Relaxed surfaces of ZnGa4SiTaHf (Pmm2)

Miller indices refer to the conventional cell with roughly a = 3.8 Å, b = 3.8 Å, c = 8.8 Å. A slab's termination, or an adsorbate's site, needn't be the most stable one. Unless it was free, the lattice is the bulk crystal's, which may come from another functional.

A (001) slab (8 Ga, 2 Hf, 2 Si, 2 Ta and 2 Zn atoms), relaxed in r2SCAN with the first 8 atoms held:
16
Lattice="3.7658 0 0 0 3.7949 0 0 0 30.7018" pbc="T T F"
Ga 0 0 11.975
Si 1.883 1.897 12
Ta 0 1.897 14.021
Ga 1.883 0 14.377
Zn 0 0 16.325
Ga 1.883 1.897 16.33
Ga 0 1.897 18.287
Hf 1.883 0 18.665
Ga 1.883 1.897 7.424
Zn 0 0 7.504
Ga 0 1.897 9.37
Hf 1.883 0 9.843
Ga 0 0 20.828
Si 1.883 1.897 20.871
Ta 0 1.897 22.822
Ga 1.883 0 23.346

A (001) slab (8 Ga, 2 Hf, 2 Si, 2 Ta and 2 Zn atoms), relaxed in r2SCAN with the first 8 atoms held:
16
Lattice="3.7658 0 0 0 3.7949 0 0 0 30.6927" pbc="T T F"
Ta 0 1.897 12.059
Ga 1.883 0 12.415
Zn 0 0 14.363
Ga 1.883 1.897 14.368
Ga 0 1.897 16.325
Hf 1.883 0 16.703
Ga 0 0 18.838
Si 1.883 1.897 18.863
Ga 0 1.897 7.238
Hf 1.883 0 7.882
Ga 0 0 9.983
Si 1.883 1.897 10.015
Ta 0 1.897 20.888
Ga 1.883 0 21.246
Zn 0 0 23.124
Ga 1.883 1.897 23.297

A (112) slab (20 Ga, 5 Hf, 5 Si, 5 Ta and 5 Zn atoms), relaxed in r2SCAN with the first 8 atoms held:
40
Lattice="5.3463 0 0 -0.0411 10.3177 0 0 0 24.4055" pbc="T T F"
Ta 4.041 3.5 12.148
Ga 1.347 8.533 12.072
Ga 0.041 1.058 12.231
Si 2.714 1.079 12.244
Ga 0.021 6.167 12.202
Zn 2.694 6.163 12.199
Ga 1.367 3.805 12.333
Hf 4.02 8.857 12.268
Ga 1.352 1.112 7.138
Ga 1.298 6.511 7.37
Zn 2.655 8.891 7.53
Ga 5.239 8.941 7.498
Hf 4.012 1.316 7.741
Ga 0.047 3.813 7.665
Si 2.793 3.913 7.774
Ta 3.963 6.255 7.764
Ga 3.99 9.818 9.744
Si 0.013 2.446 9.937
Ga 2.677 2.423 9.941
Ta 1.336 4.891 9.902
Zn 0.025 7.511 9.857
Ga 2.641 7.485 9.853
Hf 1.315 10.246 9.9
Ga 4.019 5.091 10.06
Ga 4.051 7.195 14.347
Ta 1.389 2.107 14.438
Zn 0.045 4.756 14.511
Ga 2.728 4.762 14.507
Si 0.004 10.044 14.487
Ga 2.667 10.004 14.485
Ga 4.065 2.472 14.59
Hf 1.385 7.408 14.788
Ta 4.112 0.787 16.556
Hf 4.022 6.125 16.739
Si 2.895 8.719 16.757
Ga 0.058 8.771 16.807
Zn 2.765 3.232 16.91
Ga 1.36 5.331 16.874
Ga 5.29 3.219 16.956
Ga 1.444 0.884 17.104

A (101) slab (24 Ga, 6 Hf, 6 Si, 6 Ta and 6 Zn atoms), relaxed in r2SCAN with the first 20 atoms held:
48
Lattice="7.5898 0 0 0 9.5945 0 0 0 25.3908" pbc="T T F"
Ga 1.897 0.327 10.964
Ga 5.692 0.327 10.964
Ga 0 5.586 11.161
Ga 3.795 5.586 11.161
Ga 0 2.638 11.95
Ga 3.795 2.638 11.95
Ga 1.897 7.383 11.927
Ga 5.692 7.383 11.927
Ta 1.897 4.52 12.753
Ta 5.692 4.52 12.753
Hf 0 9.53 12.844
Hf 3.795 9.53 12.844
Si 1.897 1.922 13.692
Si 5.692 1.922 13.692
Zn 0 6.639 13.657
Zn 3.795 6.639 13.657
Ga 1.897 8.443 14.427
Ga 5.692 8.443 14.427
Ga 0 4.108 14.625
Ga 3.795 4.108 14.625
Ga 1.897 3.14 7.811
Ga 3.813 7.318 7.81
Ga 7.572 7.318 7.81
Ga 1.897 8.911 8.354
Ga 5.692 9.029 8.36
Ga 3.973 4.282 8.468
Ga 7.412 4.282 8.468
Hf 0.056 1.422 9.279
Hf 3.739 1.422 9.279
Ta 1.897 6.032 9.399
Ta 5.692 6.104 9.39
Si 5.692 3.344 10.132
Zn 0.003 8.146 10.239
Zn 3.791 8.146 10.239
Si 1.897 3.408 10.33
Ga 5.692 5.887 15.32
Ga 3.797 1.177 15.468
Ga 7.588 1.177 15.468
Ga 1.897 5.955 15.653
Ta 1.897 3.031 16.094
Ta 5.692 3.073 16.114
Hf 3.854 8.052 16.389
Hf 7.53 8.052 16.389
Si 5.692 0.482 16.94
Si 1.897 0.456 16.978
Zn 0.053 4.852 17.222
Zn 3.742 4.852 17.222
Ga 5.692 6.262 17.853

A (011) slab (24 Ga, 6 Hf, 6 Si, 6 Ta and 6 Zn atoms), relaxed in r2SCAN with the first 20 atoms held:
48
Lattice="7.5316 0 0 0 9.606 0 0 0 25.4586" pbc="T T F"
Ga 0 0.446 10.788
Ga 3.766 0.446 10.788
Ga 1.883 4.787 10.986
Ga 5.649 4.787 10.986
Zn 0 2.998 11.756
Zn 3.766 2.998 11.756
Si 1.883 7.721 11.79
Si 5.649 7.721 11.79
Ta 0 5.864 12.588
Ta 3.766 5.864 12.588
Hf 1.883 0.848 12.68
Hf 5.649 0.848 12.68
Ga 1.883 3.743 13.501
Ga 5.649 3.743 13.501
Ga 0 8.493 13.523
Ga 3.766 8.493 13.523
Ga 0 1.945 14.274
Ga 3.766 1.945 14.274
Ga 1.883 6.286 14.472
Ga 5.649 6.286 14.472
Ga 1.883 2.981 7.57
Zn 0.005 1.426 8.202
Zn 3.761 1.426 8.202
Si 1.883 6.246 8.511
Si 5.649 6.16 8.461
Hf 5.649 8.917 9.146
Ta 0.037 4.379 9.19
Ta 3.729 4.379 9.19
Hf 1.883 8.959 9.172
Ga 5.649 2.349 9.728
Ga 3.782 7.015 10.038
Ga 7.515 7.015 10.038
Ga 1.883 2.256 10.066
Zn 0.008 4.528 15.133
Zn 3.758 4.528 15.133
Si 5.649 9.242 15.21
Si 1.883 9.165 15.421
Ta 3.787 7.31 16.041
Ta 7.51 7.31 16.041
Hf 1.883 2.439 16.24
Hf 5.649 2.453 16.253
Ga 0.027 0.395 16.951
Ga 3.739 0.395 16.951
Ga 5.649 5.571 17.11
Ga 1.883 5.728 17.195
Ga 0.035 4.098 17.605
Ga 3.731 4.098 17.605
Ga 5.649 8.484 17.731
